Relaxed structures from a DFT study of Hf on Pt's site in Pt (Fm-3m)

They can include metastable forms and reference structures, such as a clean host or a free molecule. Learned potentials proposed many of the starting structures, and made any amorphous part.

A periodic cell (HfPt107, net moment 24.2 μB), relaxed in r2SCAN:
108
Lattice="0 0 11.821 11.821 0 0 0 11.821 0" pbc="T T T"
Pt 0.014 0 0
Pt 3.926 0 0
Hf 7.881 0 0
Pt 1.97 1.977 0
Pt 5.918 1.963 0
Pt 9.843 1.963 0
Pt 0.019 3.96 0
Pt 3.921 3.96 0
Pt 7.881 3.955 0
Pt 1.97 5.91 0
Pt 5.903 5.91 0
Pt 9.858 5.91 0
Pt 0.019 7.861 0
Pt 3.921 7.861 0
Pt 7.881 7.866 0
Pt 1.97 9.844 0
Pt 5.918 9.858 0
Pt 9.843 9.858 0
Pt 1.97 0 1.977
Pt 5.918 0 1.963
Pt 9.843 0 1.963
Pt 3.945 1.965 1.965
Pt 7.881 1.963 1.963
Pt 11.816 1.965 1.965
Pt 1.97 3.939 1.977
Pt 5.915 3.936 1.965
Pt 9.846 3.936 1.965
Pt -0.001 5.91 1.977
Pt 3.941 5.91 1.977
Pt 7.881 5.91 1.977
Pt 1.97 7.882 1.977
Pt 5.915 7.885 1.965
Pt 9.846 7.885 1.965
Pt 3.945 9.856 1.965
Pt 7.881 9.858 1.963
Pt 11.816 9.856 1.965
Pt 1.97 1.977 3.939
Pt 5.915 1.965 3.936
Pt 9.846 1.965 3.936
Pt 3.945 3.935 3.935
Pt 11.816 3.935 3.935
Pt 1.97 5.91 3.942
Pt 5.904 5.91 3.939
Pt 9.857 5.91 3.939
Pt 3.945 7.886 3.935
Pt 11.816 7.886 3.935
Pt 1.97 9.844 3.939
Pt 5.915 9.856 3.936
Pt 9.846 9.856 3.936
Pt 0.019 0 3.96
Pt 3.921 0 3.96
Pt 7.881 0 3.955
Pt 7.881 3.96 3.96
Pt 7.881 7.861 3.96
Pt 1.97 0 5.91
Pt 5.903 0 5.91
Pt 9.858 0 5.91
Pt -0.001 1.977 5.91
Pt 3.941 1.977 5.91
Pt 7.881 1.977 5.91
Pt 1.97 3.942 5.91
Pt 5.904 3.939 5.91
Pt 9.857 3.939 5.91
Pt 0.002 5.91 5.91
Pt 3.939 5.91 5.91
Pt 7.881 5.91 5.91
Pt 1.97 7.879 5.91
Pt 5.904 7.882 5.91
Pt 9.857 7.882 5.91
Pt -0.001 9.844 5.91
Pt 3.941 9.844 5.91
Pt 7.881 9.844 5.91
Pt 0.019 0 7.861
Pt 3.921 0 7.861
Pt 7.881 0 7.866
Pt 1.97 1.977 7.882
Pt 5.915 1.965 7.885
Pt 9.846 1.965 7.885
Pt 3.945 3.935 7.886
Pt 11.816 3.935 7.886
Pt 7.881 3.96 7.861
Pt 1.97 5.91 7.879
Pt 5.904 5.91 7.882
Pt 9.857 5.91 7.882
Pt 3.945 7.886 7.886
Pt 7.881 7.861 7.861
Pt 11.816 7.886 7.886
Pt 1.97 9.844 7.882
Pt 5.915 9.856 7.885
Pt 9.846 9.856 7.885
Pt 1.97 0 9.844
Pt 1.97 3.939 9.844
Pt -0.001 5.91 9.844
Pt 3.941 5.91 9.844
Pt 7.881 5.91 9.844
Pt 1.97 7.882 9.844
Pt 5.918 0 9.858
Pt 9.843 0 9.858
Pt 3.945 1.965 9.856
Pt 7.881 1.963 9.858
Pt 11.816 1.965 9.856
Pt 5.915 3.936 9.856
Pt 9.846 3.936 9.856
Pt 5.915 7.885 9.856
Pt 9.846 7.885 9.856
Pt 3.945 9.856 9.856
Pt 7.881 9.858 9.858
Pt 11.816 9.856 9.856
